Relaxed surfaces of BaCu8As4 (I4/m)

Miller indices refer to the conventional cell with roughly a = 10.5 Å, c = 4.0 Å. A slab's termination, or an adsorbate's site, needn't be the most stable one. Unless it was free, the lattice is the bulk crystal's, which may come from another functional.

A (301) slab with C added as an adsorbate (12 As, 3 Ba, 1 C and 24 Cu atoms), relaxed in RPBE with the first 22 atoms held:
40
Lattice="9.6551 0 0 3.7739 8.8869 0 0 0 23.0159" pbc="T T F"
As 1.635 2.047 6.586
As 5.125 6.817 6.818
Cu 2.808 0.041 7.169
Cu 0.304 0.008 7.317
Cu 12.419 6.512 7.509
Ba 5.05 3.557 7.593
Cu 10.985 4.129 7.77
Cu 11.167 8.674 7.869
Cu 9.289 2.256 7.992
Cu 9.818 6.447 8.054
As 8.792 8.712 8.06
As 8.372 4.478 8.18
Cu 7.078 6.696 8.319
Cu 4.456 7.074 9.293
As 2.625 5.144 9.522
As 8.921 0.426 9.642
Cu 6.366 0.653 10.143
Cu 9.852 4.767 10.24
Cu 11.286 7.252 10.18
Ba 2.516 1.665 10.258
Cu 8.609 7.45 10.276
Cu 8.321 2.677 10.373
Cu 7.22 5.005 10.367
As 5.801 2.891 10.899
As 6.177 7.11 10.983
Cu 4.352 5.179 11.228
Cu 11.462 5.51 12.16
As 10.139 7.709 12.349
As 9.778 3.387 12.439
Cu 8.815 5.636 12.539
Cu 5.232 1.023 12.559
Cu 7.384 3.549 12.632
Cu 7.61 7.794 12.78
Ba 3.686 8.572 12.858
Cu 6.076 5.7 13.007
Cu 4.849 3.404 13.193
Cu 2.378 3.322 13.277
C 3.567 1.826 13.456
As 3.71 5.444 13.767
As 3.851 0.463 14.636

A (301) slab with C added as an adsorbate (12 As, 3 Ba, 1 C and 24 Cu atoms), relaxed in RPBE with the first 22 atoms held:
40
Lattice="9.6551 0 0 3.7739 8.8869 0 0 0 23.0159" pbc="T T F"
As 1.635 2.047 6.586
As 5.125 6.817 6.818
Cu 2.808 0.041 7.169
Cu 0.304 0.008 7.317
Cu 12.419 6.512 7.509
Ba 5.05 3.557 7.593
Cu 10.985 4.129 7.77
Cu 11.167 8.674 7.869
Cu 9.289 2.256 7.992
Cu 9.818 6.447 8.054
As 8.792 8.712 8.06
As 8.372 4.478 8.18
Cu 7.078 6.696 8.319
Cu 4.456 7.074 9.293
As 2.625 5.144 9.522
As 8.921 0.426 9.642
Cu 6.366 0.653 10.143
Cu 9.852 4.767 10.24
Cu 11.286 7.252 10.18
Ba 2.516 1.665 10.258
Cu 8.609 7.45 10.276
Cu 8.321 2.677 10.373
Cu 7.213 5.006 10.367
As 5.813 2.924 10.879
As 6.181 7.126 10.989
Cu 4.377 5.096 11.201
Cu 11.484 5.307 12.137
As 10.098 7.698 12.373
As 9.836 3.394 12.467
Cu 8.791 5.671 12.525
Cu 5.478 1.09 12.613
Cu 7.447 3.526 12.62
Cu 7.604 7.955 12.768
Ba 13.207 8.537 12.829
Cu 6.117 5.673 12.94
Cu 5.01 3.388 13.384
Cu 2.46 3.097 13.473
As 3.736 5.359 13.703
C 4.069 1.783 13.814
As 2.729 0.67 14.315

A (301) slab with C added as an adsorbate (12 As, 3 Ba, 1 C and 24 Cu atoms), relaxed in RPBE with the first 22 atoms held:
40
Lattice="9.6551 0 0 3.7739 8.8869 0 0 0 23.0159" pbc="T T F"
As 1.635 2.047 6.586
As 5.125 6.817 6.818
Cu 2.808 0.041 7.169
Cu 0.304 0.008 7.317
Cu 12.419 6.512 7.509
Ba 5.05 3.557 7.593
Cu 10.985 4.129 7.77
Cu 11.167 8.674 7.869
Cu 9.289 2.256 7.992
Cu 9.818 6.447 8.054
As 8.792 8.712 8.06
As 8.372 4.478 8.18
Cu 7.078 6.696 8.319
Cu 4.456 7.074 9.293
As 2.625 5.144 9.522
As 8.921 0.426 9.642
Cu 6.366 0.653 10.143
Cu 9.852 4.767 10.24
Cu 11.286 7.252 10.18
Ba 2.516 1.665 10.258
Cu 8.609 7.45 10.276
Cu 8.321 2.677 10.373
Cu 7.182 4.972 10.386
As 5.759 2.93 10.834
As 6.21 7.122 10.966
Cu 4.34 5.199 11.289
Cu 11.394 5.557 12.21
As 9.644 3.496 12.441
As 10.122 7.786 12.356
Cu 8.725 5.789 12.46
Cu 5.475 1.179 12.583
Cu 7.271 3.5 12.667
Cu 7.542 8.168 12.716
Ba 3.795 8.539 12.899
Cu 6.213 5.775 12.997
C 3.403 5.052 13.134
Cu 4.704 3.449 13.187
Cu 2.227 3.345 13.271
As 3.413 1.358 13.911
As 4.424 5.593 14.626

A (301) slab (12 As, 3 Ba and 24 Cu atoms), relaxed in RPBE with the first 22 atoms held:
39
Lattice="9.6551 0 0 3.7739 8.8869 0 0 0 23.0159" pbc="T T F"
As 1.635 2.047 6.586
As 5.125 6.817 6.818
Cu 2.808 0.041 7.169
Cu 0.304 0.008 7.317
Cu 12.419 6.512 7.509
Ba 5.05 3.557 7.593
Cu 10.985 4.129 7.77
Cu 11.167 8.674 7.869
Cu 9.289 2.256 7.992
Cu 9.818 6.447 8.054
As 8.792 8.712 8.06
As 8.372 4.478 8.18
Cu 7.078 6.696 8.319
Cu 4.456 7.074 9.293
As 2.625 5.144 9.522
As 8.921 0.426 9.642
Cu 6.366 0.653 10.143
Cu 9.852 4.767 10.24
Cu 11.286 7.252 10.18
Ba 2.516 1.665 10.258
Cu 8.609 7.45 10.276
Cu 8.321 2.677 10.373
Cu 7.177 4.97 10.337
As 5.773 2.906 10.878
As 6.177 7.074 11
Cu 4.348 5.143 11.225
Cu 11.38 5.521 12.192
As 10.091 7.747 12.338
Cu 5.391 1.079 12.525
As 9.668 3.506 12.459
Cu 8.645 5.775 12.463
Cu 7.294 3.548 12.651
Cu 7.48 8.091 12.745
Ba 3.746 8.663 12.916
Cu 6.041 5.704 13.01
Cu 4.727 3.326 13.205
Cu 2.224 3.294 13.348
As 3.678 5.405 13.695
As 3.39 1.287 13.929

A (301) slab with O added as an adsorbate (12 As, 3 Ba, 24 Cu and 1 O atoms), relaxed in RPBE with the first 22 atoms held:
40
Lattice="9.6551 0 0 3.7739 8.8869 0 0 0 23.0159" pbc="T T F"
As 1.635 2.047 6.586
As 5.125 6.817 6.818
Cu 2.808 0.041 7.169
Cu 0.304 0.008 7.317
Cu 12.419 6.512 7.509
Ba 5.05 3.557 7.593
Cu 10.985 4.129 7.77
Cu 11.167 8.674 7.869
Cu 9.289 2.256 7.992
Cu 9.818 6.447 8.054
As 8.792 8.712 8.06
As 8.372 4.478 8.18
Cu 7.078 6.696 8.319
Cu 4.456 7.074 9.293
As 2.625 5.144 9.522
As 8.921 0.426 9.642
Cu 6.366 0.653 10.143
Cu 9.852 4.767 10.24
Cu 11.286 7.252 10.18
Ba 2.516 1.665 10.258
Cu 8.609 7.45 10.276
Cu 8.321 2.677 10.373
Cu 7.175 4.985 10.344
As 5.767 2.903 10.877
As 6.193 7.106 11.031
Cu 4.368 5.118 11.234
Cu 11.422 5.525 12.135
As 10.137 7.726 12.347
Cu 8.67 5.747 12.437
Cu 5.417 1.076 12.471
As 9.608 3.566 12.462
Cu 7.254 3.563 12.656
Cu 7.658 7.952 12.799
Ba 3.739 8.662 12.918
O 1.988 1.438 12.972
Cu 6.039 5.719 13.024
Cu 4.743 3.31 13.249
Cu 2.248 3.388 13.376
As 3.652 5.366 13.744
As 3.535 1.126 14.03

A (301) slab with O added as an adsorbate (12 As, 3 Ba, 24 Cu and 1 O atoms), relaxed in RPBE with the first 22 atoms held:
40
Lattice="9.6551 0 0 3.7739 8.8869 0 0 0 23.0159" pbc="T T F"
As 1.635 2.047 6.586
As 5.125 6.817 6.818
Cu 2.808 0.041 7.169
Cu 0.304 0.008 7.317
Cu 12.419 6.512 7.509
Ba 5.05 3.557 7.593
Cu 10.985 4.129 7.77
Cu 11.167 8.674 7.869
Cu 9.289 2.256 7.992
Cu 9.818 6.447 8.054
As 8.792 8.712 8.06
As 8.372 4.478 8.18
Cu 7.078 6.696 8.319
Cu 4.456 7.074 9.293
As 2.625 5.144 9.522
As 8.921 0.426 9.642
Cu 6.366 0.653 10.143
Cu 9.852 4.767 10.24
Cu 11.286 7.252 10.18
Ba 2.516 1.665 10.258
Cu 8.609 7.45 10.276
Cu 8.321 2.677 10.373
Cu 7.214 4.932 10.315
As 5.749 2.933 10.782
As 6.215 7.002 10.905
Cu 3.835 5.926 11.461
Cu 11.13 5.797 12.402
As 9.904 7.917 12.395
As 9.593 3.656 12.549
Cu 8.506 5.861 12.492
Cu 5.318 1.278 12.582
Cu 7.211 3.586 12.594
Cu 7.435 8.183 12.644
O 2.171 0.664 12.772
Cu 4.531 3.57 12.915
Cu 5.911 5.716 12.911
Ba 9.344 0.144 13.042
Cu 2.111 3.722 13.586
As 3.64 5.64 13.874
As 3.265 1.63 13.993

A (310) slab (12 As, 3 Ba and 24 Cu atoms), relaxed in RPBE:
39
Lattice="4.0242 0 0 2.0121 16.8497 0 0 0 25.4046" pbc="T T F"
Cu 2.012 13.066 8.417
Cu 4.024 4.024 8.472
As 4.024 6.544 8.679
Cu 4.024 8.998 8.916
Cu 4.024 11.624 9.021
As 4.024 14.098 9.036
As 2.012 2.777 9.232
As 2.012 10.259 9.389
Cu 2.012 5.242 9.606
Ba 2.012 16.831 9.629
Cu 2.012 7.745 9.942
Cu 4.024 3.638 10.844
Cu 2.012 12.246 10.773
Cu 4.024 6.325 11.18
Cu 4.024 13.951 11.529
Cu 2.012 2.289 11.859
As 4.024 16.693 12.186
Cu 2.012 4.793 12.398
As 2.012 7.228 12.41
Ba 4.024 10.11 12.702
As 2.012 12.992 12.995
Cu 2.012 15.427 13.006
As 4.024 3.527 13.219
Cu 4.024 1.081 13.546
Cu 4.024 6.268 13.875
Cu 4.024 13.895 14.225
Cu 2.012 7.973 14.631
Cu 4.024 16.582 14.561
Cu 2.012 12.474 15.463
Ba 2.012 3.388 15.776
Cu 2.012 14.977 15.799
As 2.012 9.961 16.015
As 4.024 0.593 16.173
As 4.024 6.121 16.369
Cu 4.024 8.596 16.384
Cu 4.024 11.222 16.488
As 4.024 13.675 16.725
Cu 4.024 16.195 16.932
Cu 2.012 7.153 16.987

A (310) slab with C added as an adsorbate (24 As, 6 Ba, 1 C and 48 Cu atoms), relaxed in RPBE with the first 50 atoms held:
79
Lattice="8.0485 0 0 2.0121 16.8497 0 0 0 25.4046" pbc="T T F"
Cu 4.024 4.024 7.222
Cu 8.048 4.024 7.222
Cu 2.012 13.066 7.167
Cu 6.036 13.066 7.167
As 4.024 6.544 7.429
As 8.048 6.544 7.429
Cu 4.024 8.998 7.666
Cu 8.048 8.998 7.666
Cu 4.024 11.624 7.771
Cu 8.048 11.624 7.771
As 4.024 14.098 7.786
As 8.048 14.098 7.786
As 2.012 2.777 7.982
As 6.036 2.777 7.982
As 2.012 10.259 8.139
As 6.036 10.259 8.139
Cu 2.012 5.242 8.356
Cu 6.036 5.242 8.356
Ba 2.012 16.831 8.379
Ba 6.036 16.831 8.379
Cu 2.012 7.745 8.692
Cu 6.036 7.745 8.692
Cu 2.012 12.246 9.523
Cu 6.036 12.246 9.523
Cu 4.024 3.638 9.594
Cu 8.048 3.638 9.594
Cu 4.024 6.325 9.93
Cu 8.048 6.325 9.93
Cu 4.024 13.951 10.279
Cu 8.048 13.951 10.279
Cu 2.012 2.289 10.609
Cu 6.036 2.289 10.609
As 4.024 16.693 10.936
As 8.048 16.693 10.936
Cu 2.012 4.793 11.148
Cu 6.036 4.793 11.148
As 2.012 7.228 11.16
As 6.036 7.228 11.16
Ba 4.024 10.11 11.452
Ba 8.048 10.11 11.452
As 2.012 12.992 11.745
As 6.036 12.992 11.745
Cu 2.012 15.427 11.756
Cu 6.036 15.427 11.756
As 4.024 3.527 11.969
As 8.048 3.527 11.969
Cu 4.024 1.081 12.296
Cu 8.048 1.081 12.296
Cu 4.024 6.268 12.625
Cu 8.048 6.268 12.625
Cu 4.024 13.88 12.989
Cu 8.049 13.916 12.969
Cu 4.026 16.547 13.304
Cu 8.051 16.568 13.311
Cu 6.178 7.94 13.425
Cu 1.865 7.951 13.42
Cu 1.951 12.508 14.2
Cu 6.097 12.512 14.2
Ba 1.968 3.169 14.5
Ba 6.087 3.201 14.5
Cu 2.019 14.989 14.544
Cu 6.032 14.997 14.542
As 2.04 10.009 14.735
As 6.009 10.013 14.72
As 4.041 0.586 14.95
As 8.034 0.565 14.971
As 4.012 5.722 15.003
As 8.049 6.192 15.142
Cu 4.025 11.383 15.142
Cu 8.044 8.622 15.208
Cu 8.048 11.2 15.281
As 4.029 13.748 15.496
As 8.048 13.663 15.488
Cu 4.03 8.972 15.728
Cu 4.032 16.239 15.686
Cu 8.044 16.168 15.688
Cu 2.103 7.207 15.852
Cu 5.941 7.192 15.854
C 4.022 7.148 16.23

A (310) slab with C added as an adsorbate (24 As, 6 Ba, 1 C and 48 Cu atoms), relaxed in RPBE with the first 50 atoms held:
79
Lattice="8.0485 0 0 2.0121 16.8497 0 0 0 25.4046" pbc="T T F"
Cu 4.024 4.024 7.222
Cu 8.048 4.024 7.222
Cu 2.012 13.066 7.167
Cu 6.036 13.066 7.167
As 4.024 6.544 7.429
As 8.048 6.544 7.429
Cu 4.024 8.998 7.666
Cu 8.048 8.998 7.666
Cu 4.024 11.624 7.771
Cu 8.048 11.624 7.771
As 4.024 14.098 7.786
As 8.048 14.098 7.786
As 2.012 2.777 7.982
As 6.036 2.777 7.982
As 2.012 10.259 8.139
As 6.036 10.259 8.139
Cu 2.012 5.242 8.356
Cu 6.036 5.242 8.356
Ba 2.012 16.831 8.379
Ba 6.036 16.831 8.379
Cu 2.012 7.745 8.692
Cu 6.036 7.745 8.692
Cu 2.012 12.246 9.523
Cu 6.036 12.246 9.523
Cu 4.024 3.638 9.594
Cu 8.048 3.638 9.594
Cu 4.024 6.325 9.93
Cu 8.048 6.325 9.93
Cu 4.024 13.951 10.279
Cu 8.048 13.951 10.279
Cu 2.012 2.289 10.609
Cu 6.036 2.289 10.609
As 4.024 16.693 10.936
As 8.048 16.693 10.936
Cu 2.012 4.793 11.148
Cu 6.036 4.793 11.148
As 2.012 7.228 11.16
As 6.036 7.228 11.16
Ba 4.024 10.11 11.452
Ba 8.048 10.11 11.452
As 2.012 12.992 11.745
As 6.036 12.992 11.745
Cu 2.012 15.427 11.756
Cu 6.036 15.427 11.756
As 4.024 3.527 11.969
As 8.048 3.527 11.969
Cu 4.024 1.081 12.296
Cu 8.048 1.081 12.296
Cu 4.024 6.268 12.625
Cu 8.048 6.268 12.625
Cu 4.049 13.874 12.97
Cu 8.041 13.852 13.045
Cu 4.02 16.6 13.31
Cu 8.055 16.647 13.304
Cu 1.983 8.067 13.357
Cu 6.016 7.755 13.453
Cu 1.947 12.44 14.261
As 5.991 10.026 14.39
Cu 5.918 12.657 14.354
Ba 2.034 3.389 14.522
Ba 6.07 3.457 14.52
Cu 6.225 15.12 14.535
Cu 2.387 14.857 14.809
As 0.138 0.551 14.902
As 4.208 0.682 14.922
C 3.724 13.192 14.881
As 1.938 9.867 15.007
As 3.92 6.141 15.122
As 8.101 6.133 15.129
Cu 4.105 8.602 15.085
Cu 7.877 8.588 15.101
Cu 3.977 11.194 15.06
Cu 7.931 11.211 15.187
As 8.114 13.617 15.568
Cu 8.311 16.081 15.637
Cu 4.249 16.361 15.722
Cu 6.006 6.939 15.787
Cu 1.981 7.355 15.76
As 4.681 13.979 16.31

A (310) slab with C added as an adsorbate (24 As, 6 Ba, 1 C and 48 Cu atoms), relaxed in RPBE with the first 50 atoms held:
79
Lattice="8.0485 0 0 2.0121 16.8497 0 0 0 25.4046" pbc="T T F"
Cu 4.024 4.024 7.222
Cu 8.048 4.024 7.222
Cu 2.012 13.066 7.167
Cu 6.036 13.066 7.167
As 4.024 6.544 7.429
As 8.048 6.544 7.429
Cu 4.024 8.998 7.666
Cu 8.048 8.998 7.666
Cu 4.024 11.624 7.771
Cu 8.048 11.624 7.771
As 4.024 14.098 7.786
As 8.048 14.098 7.786
As 2.012 2.777 7.982
As 6.036 2.777 7.982
As 2.012 10.259 8.139
As 6.036 10.259 8.139
Cu 2.012 5.242 8.356
Cu 6.036 5.242 8.356
Ba 2.012 16.831 8.379
Ba 6.036 16.831 8.379
Cu 2.012 7.745 8.692
Cu 6.036 7.745 8.692
Cu 2.012 12.246 9.523
Cu 6.036 12.246 9.523
Cu 4.024 3.638 9.594
Cu 8.048 3.638 9.594
Cu 4.024 6.325 9.93
Cu 8.048 6.325 9.93
Cu 4.024 13.951 10.279
Cu 8.048 13.951 10.279
Cu 2.012 2.289 10.609
Cu 6.036 2.289 10.609
As 4.024 16.693 10.936
As 8.048 16.693 10.936
Cu 2.012 4.793 11.148
Cu 6.036 4.793 11.148
As 2.012 7.228 11.16
As 6.036 7.228 11.16
Ba 4.024 10.11 11.452
Ba 8.048 10.11 11.452
As 2.012 12.992 11.745
As 6.036 12.992 11.745
Cu 2.012 15.427 11.756
Cu 6.036 15.427 11.756
As 4.024 3.527 11.969
As 8.048 3.527 11.969
Cu 4.024 1.081 12.296
Cu 8.048 1.081 12.296
Cu 4.024 6.268 12.625
Cu 8.048 6.268 12.625
Cu 8.032 13.847 13.009
Cu 3.983 13.959 12.99
Cu 8.049 16.59 13.317
Cu 4.012 16.708 13.304
Cu 1.98 8.026 13.364
Cu 6.032 7.719 13.461
Cu 1.925 12.304 14.128
Cu 5.88 12.524 14.31
As 5.978 9.993 14.374
Ba 2.005 3.352 14.523
Ba 6.047 3.352 14.522
Cu 1.942 14.854 14.506
Cu 6.204 15.007 14.608
As 0.084 0.536 14.938
As 4.051 0.583 14.888
C 4.568 13.985 14.927
Cu 4.089 8.489 15.03
As 1.929 9.84 14.986
As 3.898 6.05 15.13
As 8.078 6.087 15.124
Cu 7.862 8.55 15.129
Cu 3.981 11.052 15.228
Cu 7.912 11.178 15.205
Cu 4.034 15.891 15.547
As 8.069 13.61 15.563
Cu 8.141 16.199 15.692
Cu 5.981 6.866 15.79
Cu 1.962 7.294 15.756
As 3.298 13.269 16.115

A (310) slab with C added as an adsorbate (24 As, 6 Ba, 1 C and 48 Cu atoms), relaxed in RPBE with the first 50 atoms held:
79
Lattice="8.0485 0 0 2.0121 16.8497 0 0 0 25.4046" pbc="T T F"
Cu 4.024 4.024 7.222
Cu 8.048 4.024 7.222
Cu 2.012 13.066 7.167
Cu 6.036 13.066 7.167
As 4.024 6.544 7.429
As 8.048 6.544 7.429
Cu 4.024 8.998 7.666
Cu 8.048 8.998 7.666
Cu 4.024 11.624 7.771
Cu 8.048 11.624 7.771
As 4.024 14.098 7.786
As 8.048 14.098 7.786
As 2.012 2.777 7.982
As 6.036 2.777 7.982
As 2.012 10.259 8.139
As 6.036 10.259 8.139
Cu 2.012 5.242 8.356
Cu 6.036 5.242 8.356
Ba 2.012 16.831 8.379
Ba 6.036 16.831 8.379
Cu 2.012 7.745 8.692
Cu 6.036 7.745 8.692
Cu 2.012 12.246 9.523
Cu 6.036 12.246 9.523
Cu 4.024 3.638 9.594
Cu 8.048 3.638 9.594
Cu 4.024 6.325 9.93
Cu 8.048 6.325 9.93
Cu 4.024 13.951 10.279
Cu 8.048 13.951 10.279
Cu 2.012 2.289 10.609
Cu 6.036 2.289 10.609
As 4.024 16.693 10.936
As 8.048 16.693 10.936
Cu 2.012 4.793 11.148
Cu 6.036 4.793 11.148
As 2.012 7.228 11.16
As 6.036 7.228 11.16
Ba 4.024 10.11 11.452
Ba 8.048 10.11 11.452
As 2.012 12.992 11.745
As 6.036 12.992 11.745
Cu 2.012 15.427 11.756
Cu 6.036 15.427 11.756
As 4.024 3.527 11.969
As 8.048 3.527 11.969
Cu 4.024 1.081 12.296
Cu 8.048 1.081 12.296
Cu 4.024 6.268 12.625
Cu 8.048 6.268 12.625
Cu 4.039 13.911 12.986
Cu 8.033 13.912 12.987
Cu 2.012 8.091 13.356
Cu 4.074 16.612 13.403
Cu 7.996 16.616 13.406
Cu 6.036 7.725 13.46
C 4.022 0.287 14.084
Cu 2.012 12.38 14.236
Cu 6.037 12.549 14.28
As 6.036 9.98 14.403
Ba 2.022 3.294 14.502
Ba 6.035 3.337 14.5
Cu 2.011 14.917 14.459
Cu 6.034 15.07 14.456
As 8.043 0.568 14.896
As 3.947 6.06 15.115
As 8.129 6.058 15.114
Cu 4.143 8.527 15.078
Cu 7.932 8.526 15.074
As 2.013 9.849 15.064
Cu 4.068 11.135 15.183
Cu 8.005 11.132 15.185
As 3.994 13.575 15.482
As 8.079 13.571 15.483
Cu 2.013 7.282 15.734
Cu 6.039 6.85 15.777
Cu 3.872 16.017 15.821
Cu 8.197 16.011 15.822
As 4.025 0.305 16.004

A (310) slab (24 As, 6 Ba and 48 Cu atoms), relaxed in RPBE with the first 50 atoms held:
78
Lattice="8.0485 0 0 2.0121 16.8497 0 0 0 25.4046" pbc="T T F"
Cu 4.024 4.024 7.222
Cu 8.048 4.024 7.222
Cu 2.012 13.066 7.167
Cu 6.036 13.066 7.167
As 4.024 6.544 7.429
As 8.048 6.544 7.429
Cu 4.024 8.998 7.666
Cu 8.048 8.998 7.666
Cu 4.024 11.624 7.771
Cu 8.048 11.624 7.771
As 4.024 14.098 7.786
As 8.048 14.098 7.786
As 2.012 2.777 7.982
As 6.036 2.777 7.982
As 2.012 10.259 8.139
As 6.036 10.259 8.139
Cu 2.012 5.242 8.356
Cu 6.036 5.242 8.356
Ba 2.012 16.831 8.379
Ba 6.036 16.831 8.379
Cu 2.012 7.745 8.692
Cu 6.036 7.745 8.692
Cu 2.012 12.246 9.523
Cu 6.036 12.246 9.523
Cu 4.024 3.638 9.594
Cu 8.048 3.638 9.594
Cu 4.024 6.325 9.93
Cu 8.048 6.325 9.93
Cu 4.024 13.951 10.279
Cu 8.048 13.951 10.279
Cu 2.012 2.289 10.609
Cu 6.036 2.289 10.609
As 4.024 16.693 10.936
As 8.048 16.693 10.936
Cu 2.012 4.793 11.148
Cu 6.036 4.793 11.148
As 2.012 7.228 11.16
As 6.036 7.228 11.16
Ba 4.024 10.11 11.452
Ba 8.048 10.11 11.452
As 2.012 12.992 11.745
As 6.036 12.992 11.745
Cu 2.012 15.427 11.756
Cu 6.036 15.427 11.756
As 4.024 3.527 11.969
As 8.048 3.527 11.969
Cu 4.024 1.081 12.296
Cu 8.048 1.081 12.296
Cu 4.024 6.268 12.625
Cu 8.048 6.268 12.625
Cu 4.02 13.885 12.981
Cu 8.055 13.886 12.983
Cu 4.019 16.576 13.31
Cu 8.052 16.582 13.31
Cu 2.014 8.089 13.357
Cu 6.038 7.759 13.454
Cu 2.013 12.422 14.239
Cu 6.033 12.497 14.211
As 6.036 9.99 14.447
Ba 2.011 3.347 14.525
Ba 6.036 3.373 14.523
Cu 6.039 14.974 14.534
Cu 2.017 14.941 14.552
As 4.03 0.57 14.93
As 8.049 0.564 14.919
As 2.011 9.876 15.036
As 3.947 6.105 15.117
As 8.123 6.108 15.116
Cu 4.135 8.562 15.094
Cu 7.937 8.566 15.1
Cu 4.057 11.171 15.197
Cu 8.014 11.177 15.194
As 4.02 13.63 15.483
As 8.06 13.634 15.48
Cu 2.012 7.32 15.746
Cu 4.027 16.157 15.675
Cu 8.053 16.156 15.675
Cu 6.035 6.905 15.782

A (310) slab with O added as an adsorbate (24 As, 6 Ba, 48 Cu and 1 O atoms), relaxed in RPBE with the first 50 atoms held:
79
Lattice="8.0485 0 0 2.0121 16.8497 0 0 0 25.4046" pbc="T T F"
Cu 4.024 4.024 7.222
Cu 8.048 4.024 7.222
Cu 2.012 13.066 7.167
Cu 6.036 13.066 7.167
As 4.024 6.544 7.429
As 8.048 6.544 7.429
Cu 4.024 8.998 7.666
Cu 8.048 8.998 7.666
Cu 4.024 11.624 7.771
Cu 8.048 11.624 7.771
As 4.024 14.098 7.786
As 8.048 14.098 7.786
As 2.012 2.777 7.982
As 6.036 2.777 7.982
As 2.012 10.259 8.139
As 6.036 10.259 8.139
Cu 2.012 5.242 8.356
Cu 6.036 5.242 8.356
Ba 2.012 16.831 8.379
Ba 6.036 16.831 8.379
Cu 2.012 7.745 8.692
Cu 6.036 7.745 8.692
Cu 2.012 12.246 9.523
Cu 6.036 12.246 9.523
Cu 4.024 3.638 9.594
Cu 8.048 3.638 9.594
Cu 4.024 6.325 9.93
Cu 8.048 6.325 9.93
Cu 4.024 13.951 10.279
Cu 8.048 13.951 10.279
Cu 2.012 2.289 10.609
Cu 6.036 2.289 10.609
As 4.024 16.693 10.936
As 8.048 16.693 10.936
Cu 2.012 4.793 11.148
Cu 6.036 4.793 11.148
As 2.012 7.228 11.16
As 6.036 7.228 11.16
Ba 4.024 10.11 11.452
Ba 8.048 10.11 11.452
As 2.012 12.992 11.745
As 6.036 12.992 11.745
Cu 2.012 15.427 11.756
Cu 6.036 15.427 11.756
As 4.024 3.527 11.969
As 8.048 3.527 11.969
Cu 4.024 1.081 12.296
Cu 8.048 1.081 12.296
Cu 4.024 6.268 12.625
Cu 8.048 6.268 12.625
Cu 4.055 13.909 13.036
Cu 8.017 13.91 13.035
Cu 3.941 16.655 13.309
Cu 8.131 16.656 13.309
Cu 6.033 8.074 13.358
Cu 2.015 7.709 13.469
Cu 6.038 12.34 14.167
Cu 2.011 12.462 14.159
As 2.01 9.974 14.389
Cu 2.011 14.937 14.475
As 4.019 0.452 14.749
Ba 2.043 3.398 14.665
Ba 6.006 3.361 14.663
As 8.051 0.556 14.96
As 6.037 9.894 14.998
Cu 6.036 14.711 15.035
As 7.972 6.143 15.127
As 4.095 6.165 15.118
Cu 3.91 8.586 15.091
Cu 8.162 8.575 15.092
Cu 8.101 11.148 15.189
Cu 3.971 11.15 15.185
O 4.013 2.084 15.598
As 3.966 13.557 15.557
As 8.107 13.559 15.557
Cu 3.996 16.047 15.629
Cu 8.074 16.053 15.628
Cu 2.007 6.943 15.826
Cu 6.037 7.36 15.763

A (110) slab with O added as an adsorbate (16 As, 4 Ba, 32 Cu and 1 O atoms), relaxed in RPBE with the first 27 atoms held:
53
Lattice="7.7994 0 0 -2.0764 7.776 0 0 0 30.8709" pbc="T T F"
Ba 0.186 0.048 7.18
Cu 3.863 1.03 7.779
Cu 2.888 4.943 7.776
As 1.987 2.649 7.874
As 0.98 6.477 7.87
As 5.911 1.621 9.108
As 4.914 5.433 9.123
Cu 3.867 3.109 9.374
Cu 2.849 7.018 9.377
Cu 1.46 4.553 9.699
Cu 2.521 0.674 9.757
Cu 0.382 2.188 9.909
Cu -0.642 6.071 9.915
Cu 5.945 3.667 10.671
Cu 4.922 7.561 10.662
Cu 4.701 1.249 11.23
Cu 3.638 5.144 11.215
Cu 2.251 2.687 11.561
Cu 1.218 6.569 11.562
As 0.247 4.23 11.747
As 1.288 0.345 11.782
As 4.332 3.243 12.759
As 3.3 7.125 12.757
Cu 3.338 0.894 13.33
Cu 2.291 4.774 13.324
Ba 7.274 1.948 14.18
Ba -1.551 5.828 14.191
Cu 3.467 3.016 15.03
Cu 2.379 6.875 15.035
As 2.388 0.663 15.624
As 1.39 4.524 15.651
As 4.445 7.442 16.601
Cu 4.515 1.189 16.745
As 5.456 3.528 16.668
Cu 3.487 5.094 16.805
Cu 1.012 6.553 17.134
Cu 2.22 2.646 17.185
Cu -0.281 4.27 17.678
Cu 0.802 0.198 17.787
Cu 6.251 1.652 18.499
Cu 5.333 5.604 18.517
Cu 3.212 7.049 18.626
Cu 4.245 3.258 18.764
Cu 2.969 0.793 18.912
Cu 1.866 4.669 18.944
As 0.655 2.377 19.087
As -0.193 6.2 19.304
As 4.738 1.303 20.535
As 3.731 5.159 20.497
Cu 1.831 6.758 20.594
Cu 2.869 2.883 20.765
O 0.951 2.238 20.924
Ba 7.667 0.043 21.349

A (110) slab with O added as an adsorbate (16 As, 4 Ba, 32 Cu and 1 O atoms), relaxed in RPBE with the first 27 atoms held:
53
Lattice="7.7994 0 0 -2.0764 7.776 0 0 0 30.8709" pbc="T T F"
Ba 0.186 0.048 7.18
Cu 3.863 1.03 7.779
Cu 2.888 4.943 7.776
As 1.987 2.649 7.874
As 0.98 6.477 7.87
As 5.911 1.621 9.108
As 4.914 5.433 9.123
Cu 3.867 3.109 9.374
Cu 2.849 7.018 9.377
Cu 1.46 4.553 9.699
Cu 2.521 0.674 9.757
Cu 0.382 2.188 9.909
Cu -0.642 6.071 9.915
Cu 5.945 3.667 10.671
Cu 4.922 7.561 10.662
Cu 4.701 1.249 11.23
Cu 3.638 5.144 11.215
Cu 2.251 2.687 11.561
Cu 1.218 6.569 11.562
As 0.247 4.23 11.747
As 1.288 0.345 11.782
As 4.332 3.243 12.759
As 3.3 7.125 12.757
Cu 3.338 0.894 13.33
Cu 2.291 4.774 13.324
Ba 7.274 1.948 14.18
Ba -1.551 5.828 14.191
Cu 2.439 6.865 15.024
Cu 3.559 3.085 15.08
As 2.445 0.689 15.58
As 1.377 4.528 15.578
As 4.393 7.364 16.649
Cu 4.54 1.174 16.726
As 5.318 3.553 16.901
Cu 3.324 5.091 16.993
Cu 2.068 2.661 17.099
Cu 0.997 6.519 17.054
Cu 0.834 0.221 17.55
Cu -0.232 4.13 17.643
Cu 6.526 1.697 18.185
Cu 5.185 5.556 18.628
Cu 2.958 0.763 18.722
Cu 3.103 7.108 18.793
Cu 3.86 3.282 19.119
As -0.291 6.181 19.105
As 0.896 2.342 19.225
Cu 1.68 4.732 19.198
As 5.028 1.371 20.191
As 3.546 5.354 20.574
Cu 1.564 7.029 20.885
Cu 2.786 1.852 20.973
Ba -1.924 7.695 21.52
O 2.438 0.29 22.049
